Relaxed structures from a DFT study of these cases:
- the etch reaction Mo(s) + 3 Hacac(g) → Mo(acac)3(g) + 1.5 H2(g) of bulk Mo (Im-3m)
- the added Mo atom (originally bonded to 4 Mo) carrying 3 acac on Mo(110) with an adatom
- the added Mo atom (originally bonded to 4 Mo) carrying 2 acac on Mo(110) with an adatom
- the reaction Mo* + 3 Hacac(g) → Mo(acac)3(g) + 1.5 H2(g) at the added Mo atom (originally bonded to 4 Mo) on Mo(110) with an adatom
- the reaction Mo(acac)3* → Mo(acac)3(g) at the added Mo atom (originally bonded to 4 Mo) on Mo(110) with an adatom
- the reaction Mo(acac)2* + Hacac(g) → Mo(acac)3* + 0.5 H2(g) at the added Mo atom (originally bonded to 4 Mo) on Mo(110) with an adatom

They can include metastable forms and reference structures, such as a clean host or a free molecule. Learned potentials proposed many of the starting structures, and made any amorphous part.

A slab (C15H21Mo76O6, net moment 0.9 μB), relaxed in r2SCAN+rVV10 with the first 25 atoms held:
118
Lattice="15.7201 0 0 7.8601 11.1158 0 0 0 25" pbc="T T F"
Mo 0 0 6
Mo 3.144 0 6
Mo 6.288 0 6
Mo 9.432 0 6
Mo 12.576 0 6
Mo 1.572 2.223 6
Mo 4.716 2.223 6
Mo 7.86 2.223 6
Mo 11.004 2.223 6
Mo 14.148 2.223 6
Mo 3.144 4.446 6
Mo 6.288 4.446 6
Mo 9.432 4.446 6
Mo 12.576 4.446 6
Mo 15.72 4.446 6
Mo 4.716 6.67 6
Mo 7.86 6.67 6
Mo 11.004 6.67 6
Mo 14.148 6.67 6
Mo 17.292 6.67 6
Mo 6.288 8.893 6
Mo 9.432 8.893 6
Mo 12.576 8.893 6
Mo 15.72 8.893 6
Mo 18.864 8.893 6
Mo 1.581 -0.001 8.129
Mo 7.856 0.022 8.148
Mo 10.993 0.014 8.14
Mo 14.141 0.007 8.134
Mo 3.143 2.216 8.145
Mo 9.427 2.242 8.148
Mo 12.59 2.238 8.139
Mo 4.685 4.445 8.134
Mo 7.821 4.436 8.131
Mo 11.006 4.438 8.093
Mo 17.307 4.445 8.15
Mo 14.199 4.461 8.131
Mo 9.425 6.641 8.14
Mo 6.283 6.663 8.145
Mo 12.568 6.659 8.15
Mo 15.73 6.663 8.119
Mo 18.87 6.678 8.144
Mo 7.873 8.884 8.133
Mo 11.006 8.874 8.141
Mo 14.144 8.873 8.144
Mo 17.281 8.891 8.124
Mo 20.446 8.897 8.134
Mo 12.587 11.11 8.146
Mo 6.278 2.242 8.152
Mo 15.729 2.22 8.157
Mo 9.419 8.92 10.248
Mo 14.167 11.058 10.248
Mo 12.578 -0.001 10.279
Mo 14.163 2.138 10.284
Mo 1.579 2.198 10.273
Mo 4.693 2.221 10.328
Mo 9.406 4.449 10.345
Mo 12.628 4.388 10.295
Mo 15.751 4.459 10.321
Mo 18.861 4.465 10.261
Mo 7.841 6.694 10.349
Mo 17.312 6.718 10.269
Mo 20.402 6.687 10.282
Mo 15.752 8.874 10.285
Mo 18.877 8.903 10.286
Mo 21.981 8.916 10.277
Mo 7.86 11.101 10.307
Mo 10.979 11.099 10.264
Mo 17.308 11.087 10.276
Mo 7.812 2.164 10.41
Mo 10.992 2.219 10.412
Mo 6.264 4.475 10.401
Mo 11.001 6.65 10.36
Mo 14.182 6.696 10.424
Mo 12.568 8.884 10.37
H 8.064 7.47 12.18
H 12.299 9.595 12.237
H 4.724 1.598 12.347
C 7.809 5.19 12.345
O 7.523 2.214 12.385
C 6.443 3.032 12.427
H 15.908 3.903 12.351
O 13.113 4.296 12.363
O 8.98 4.456 12.393
Mo 11.067 4.579 12.362
C 14.123 5.249 12.387
C 12.578 7.317 12.351
O 11.352 6.641 12.457
O 10.834 2.484 12.594
C 6.587 4.448 12.609
C 13.833 6.628 12.629
H 9.132 0.436 12.724
C 7.907 6.579 12.902
C 12.481 8.703 12.936
H 18.666 10.998 12.94
C 5.203 2.395 12.991
C 15.377 4.68 12.981
H 5.788 4.973 13.117
H 16.098 5.452 13.238
H 14.582 7.194 13.168
H 4.44 3.122 13.261
C 9.994 0.443 13.42
H 8.797 6.654 13.532
H 7.01 6.86 13.451
H 13.385 8.972 13.482
C 10.396 1.85 13.643
H 11.605 8.752 13.585
H 5.486 1.804 13.869
H 15.116 4.087 13.864
H 17.548 11.059 14.337
O 11.026 4.654 14.47
C 10.317 2.424 14.908
C 10.658 3.734 15.271
H 9.975 1.772 15.7
C 10.59 4.139 16.714
H 9.879 4.961 16.822
H 11.565 4.519 17.025
H 10.296 3.319 17.366

A slab (C15H21Mo76O6, net moment 0.9 μB), relaxed in r2SCAN+rVV10 with the first 25 atoms held:
118
Lattice="15.7201 0 0 7.8601 11.1158 0 0 0 25" pbc="T T F"
Mo 0 0 6
Mo 3.144 0 6
Mo 6.288 0 6
Mo 9.432 0 6
Mo 12.576 0 6
Mo 1.572 2.223 6
Mo 4.716 2.223 6
Mo 7.86 2.223 6
Mo 11.004 2.223 6
Mo 14.148 2.223 6
Mo 3.144 4.446 6
Mo 6.288 4.446 6
Mo 9.432 4.446 6
Mo 12.576 4.446 6
Mo 15.72 4.446 6
Mo 4.716 6.67 6
Mo 7.86 6.67 6
Mo 11.004 6.67 6
Mo 14.148 6.67 6
Mo 17.292 6.67 6
Mo 6.288 8.893 6
Mo 9.432 8.893 6
Mo 12.576 8.893 6
Mo 15.72 8.893 6
Mo 18.864 8.893 6
Mo 1.58 0 8.129
Mo 7.856 0.022 8.148
Mo 10.993 0.014 8.14
Mo 14.141 0.007 8.134
Mo 3.143 2.216 8.144
Mo 9.428 2.242 8.147
Mo 12.589 2.238 8.14
Mo 4.685 4.445 8.134
Mo 7.821 4.436 8.131
Mo 11.006 4.438 8.094
Mo 14.199 4.461 8.131
Mo 9.426 6.642 8.14
Mo 6.283 6.663 8.145
Mo 15.73 6.663 8.119
Mo 18.87 6.678 8.144
Mo 7.873 8.884 8.133
Mo 11.006 8.874 8.141
Mo 14.144 8.874 8.144
Mo 17.281 8.891 8.123
Mo 20.446 8.897 8.134
Mo 12.587 11.111 8.145
Mo 6.278 2.242 8.152
Mo 15.729 2.22 8.157
Mo 17.307 4.445 8.15
Mo 12.568 6.66 8.15
Mo 9.419 8.92 10.248
Mo 14.167 11.058 10.248
Mo 12.577 -0.001 10.279
Mo 14.163 2.138 10.284
Mo 1.579 2.198 10.273
Mo 4.693 2.222 10.328
Mo 9.405 4.448 10.344
Mo 12.628 4.388 10.295
Mo 15.751 4.458 10.32
Mo 18.861 4.465 10.261
Mo 7.842 6.695 10.348
Mo 17.312 6.719 10.269
Mo 20.402 6.687 10.282
Mo 15.751 8.874 10.286
Mo 18.876 8.903 10.286
Mo 21.981 8.916 10.276
Mo 7.86 11.102 10.306
Mo 10.979 11.099 10.263
Mo 17.308 11.087 10.274
Mo 7.813 2.165 10.412
Mo 10.991 2.218 10.414
Mo 6.265 4.475 10.402
Mo 11.001 6.65 10.361
Mo 14.182 6.696 10.424
Mo 12.568 8.885 10.369
H 8.085 7.463 12.185
H 12.278 9.592 12.238
H 4.721 1.597 12.344
C 7.807 5.188 12.345
O 7.52 2.211 12.385
C 6.44 3.031 12.426
H 15.907 3.902 12.35
O 13.111 4.298 12.364
O 8.979 4.456 12.392
Mo 11.065 4.583 12.363
C 14.122 5.25 12.386
C 12.58 7.318 12.35
O 11.353 6.644 12.457
O 10.836 2.489 12.598
C 6.585 4.446 12.611
C 13.834 6.629 12.628
H 9.138 0.436 12.746
C 7.904 6.576 12.904
C 12.485 8.704 12.936
H 18.676 11.004 12.947
C 5.199 2.394 12.989
C 15.376 4.679 12.979
H 5.786 4.971 13.118
H 16.097 5.45 13.238
H 14.583 7.193 13.169
H 4.436 3.121 13.258
C 10.007 0.447 13.433
H 7 6.863 13.438
H 13.396 8.981 13.463
H 8.783 6.644 13.55
H 11.621 8.748 13.601
C 10.405 1.856 13.65
H 5.481 1.802 13.867
H 15.114 4.086 13.862
H 17.572 11.065 14.355
O 11.027 4.665 14.47
C 10.329 2.433 14.914
C 10.665 3.745 15.274
H 9.993 1.782 15.709
C 10.605 4.151 16.717
H 9.929 5.002 16.823
H 11.594 4.491 17.033
H 10.277 3.343 17.367

A slab (C15H21Mo76O6, net moment 0.9 μB), relaxed in r2SCAN+rVV10 with the first 25 atoms held:
118
Lattice="15.7201 0 0 7.8601 11.1158 0 0 0 25" pbc="T T F"
Mo 0 0 6
Mo 3.144 0 6
Mo 6.288 0 6
Mo 9.432 0 6
Mo 12.576 0 6
Mo 1.572 2.223 6
Mo 4.716 2.223 6
Mo 7.86 2.223 6
Mo 11.004 2.223 6
Mo 14.148 2.223 6
Mo 3.144 4.446 6
Mo 6.288 4.446 6
Mo 9.432 4.446 6
Mo 12.576 4.446 6
Mo 15.72 4.446 6
Mo 4.716 6.67 6
Mo 7.86 6.67 6
Mo 11.004 6.67 6
Mo 14.148 6.67 6
Mo 17.292 6.67 6
Mo 6.288 8.893 6
Mo 9.432 8.893 6
Mo 12.576 8.893 6
Mo 15.72 8.893 6
Mo 18.864 8.893 6
Mo 1.58 0 8.129
Mo 7.856 0.021 8.149
Mo 10.993 0.014 8.14
Mo 14.141 0.006 8.133
Mo 3.143 2.216 8.144
Mo 9.427 2.242 8.147
Mo 12.589 2.237 8.139
Mo 4.685 4.445 8.134
Mo 7.822 4.436 8.131
Mo 11.005 4.438 8.093
Mo 17.308 4.445 8.149
Mo 14.199 4.461 8.13
Mo 9.426 6.641 8.14
Mo 6.283 6.663 8.145
Mo 15.73 6.663 8.119
Mo 18.871 6.678 8.143
Mo 7.874 8.884 8.133
Mo 11.006 8.874 8.142
Mo 14.143 8.873 8.144
Mo 17.282 8.891 8.123
Mo 20.447 8.897 8.133
Mo 12.587 11.11 8.146
Mo 6.278 2.242 8.152
Mo 15.729 2.221 8.158
Mo 12.568 6.659 8.151
Mo 9.42 8.918 10.249
Mo 14.166 11.058 10.249
Mo 14.163 2.136 10.283
Mo 1.579 2.198 10.273
Mo 4.694 2.222 10.327
Mo 9.406 4.448 10.344
Mo 12.628 4.386 10.293
Mo 15.751 4.459 10.322
Mo 18.86 4.464 10.26
Mo 7.841 6.694 10.349
Mo 17.312 6.719 10.269
Mo 20.402 6.688 10.282
Mo 15.751 8.874 10.286
Mo 18.876 8.903 10.286
Mo 21.982 8.916 10.276
Mo 7.862 11.101 10.307
Mo 10.98 11.1 10.263
Mo 17.307 11.086 10.276
Mo 20.438 11.115 10.278
Mo 7.812 2.166 10.41
Mo 10.991 2.218 10.411
Mo 6.264 4.476 10.4
Mo 11.002 6.649 10.362
Mo 14.181 6.696 10.426
Mo 12.567 8.888 10.369
H 8.065 7.471 12.178
H 12.22 9.566 12.249
H 4.724 1.6 12.344
H 15.915 3.894 12.341
C 7.811 5.192 12.345
O 7.524 2.215 12.385
C 6.444 3.034 12.426
O 13.115 4.292 12.36
O 8.982 4.458 12.393
Mo 11.069 4.58 12.362
C 14.129 5.242 12.381
C 12.588 7.311 12.354
O 11.36 6.64 12.459
O 10.835 2.485 12.593
C 6.589 4.45 12.609
C 13.841 6.621 12.629
H 9.129 0.44 12.722
C 7.909 6.58 12.901
C 12.497 8.696 12.941
H 18.662 10.998 12.94
C 5.203 2.397 12.989
C 15.382 4.668 12.973
H 5.79 4.975 13.116
H 16.103 5.438 13.236
H 14.592 7.184 13.171
H 4.44 3.125 13.259
C 9.991 0.445 13.418
H 7.011 6.861 13.45
H 13.428 8.994 13.42
H 8.799 6.657 13.531
C 10.395 1.851 13.642
H 11.668 8.724 13.652
H 5.485 1.806 13.867
H 15.119 4.07 13.852
H 17.543 11.062 14.335
O 11.034 4.653 14.47
C 10.319 2.425 14.908
C 10.665 3.733 15.271
H 9.977 1.774 15.699
C 10.609 4.135 16.716
H 9.937 4.989 16.824
H 11.599 4.469 17.032
H 10.277 3.327 17.363

A molecule (C15H21MoO6, net moment 3 μB), relaxed in r2SCAN+rVV10:
43
C15H21MoO6
Mo 0.002 0.004 -0.002
O 1.114 -0.114 1.729
C 0.742 0.177 2.915
C 1.793 -0.011 3.969
C -0.529 0.64 3.276
C -1.599 0.869 2.402
C -2.908 1.364 2.941
O -1.572 0.692 1.138
H 2.664 0.598 3.718
H 2.123 -1.052 3.967
H 1.439 0.255 4.963
H -0.699 0.841 4.324
H -2.889 1.505 4.019
H -3.693 0.651 2.682
H -3.165 2.307 2.455
O -0.615 -1.944 0.263
C -0.064 -3.004 -0.187
C -0.765 -4.281 0.172
C 1.102 -3.045 -0.961
C 1.855 -1.939 -1.374
C 3.092 -2.144 -2.196
O 1.583 -0.719 -1.108
H -1.786 -4.248 -0.214
H -0.257 -5.159 -0.22
H -0.839 -4.358 1.258
H 1.455 -4.02 -1.267
H 2.991 -1.603 -3.139
H 3.946 -1.71 -1.672
H 3.287 -3.194 -2.4
O 0.627 1.943 -0.314
C 0.302 2.723 -1.272
C 0.943 4.078 -1.227
C -0.575 2.403 -2.315
C -1.236 1.18 -2.488
C -2.156 0.99 -3.657
O -1.129 0.167 -1.718
H 0.687 4.567 -0.284
H 0.639 4.711 -2.057
H 2.029 3.961 -1.237
H -0.76 3.17 -3.053
H -3.148 0.719 -3.29
H -1.802 0.152 -4.26
H -2.229 1.879 -4.279

A molecule (C15H21MoO6, net moment 3 μB), relaxed in r2SCAN+rVV10:
43
C15H21MoO6
Mo 0.003 0.01 -0.003
O 0.773 1.909 0.217
C 0.528 2.937 -0.5
C 1.24 4.187 -0.074
C -0.327 2.967 -1.608
C -1.056 1.884 -2.114
C -1.925 2.071 -3.322
O -1.052 0.702 -1.633
H 0.977 4.413 0.961
H 0.998 5.039 -0.704
H 2.317 4.012 -0.097
H -0.433 3.913 -2.121
H -1.593 1.391 -4.11
H -1.907 3.092 -3.695
H -2.951 1.791 -3.074
O 1.095 -0.663 1.61
C 2.268 -1.168 1.601
C 2.795 -1.561 2.949
C 3.056 -1.363 0.461
C 2.7 -1.035 -0.852
C 3.654 -1.312 -1.975
O 1.594 -0.503 -1.206
H 2.108 -2.272 3.411
H 2.821 -0.68 3.594
H 3.789 -1.999 2.896
H 4.031 -1.807 0.609
H 4.585 -1.759 -1.631
H 3.87 -0.381 -2.502
H 3.176 -1.979 -2.695
O -0.81 -1.871 -0.226
C -1.883 -2.323 0.297
C -2.214 -3.74 -0.067
C -2.733 -1.608 1.149
C -2.555 -0.283 1.566
C -3.552 0.348 2.492
O -1.586 0.475 1.225
H -3.135 -4.086 0.396
H -1.39 -4.39 0.234
H -2.3 -3.82 -1.152
H -3.607 -2.125 1.519
H -3.042 0.668 3.402
H -4.365 -0.327 2.751
H -3.96 1.246 2.024
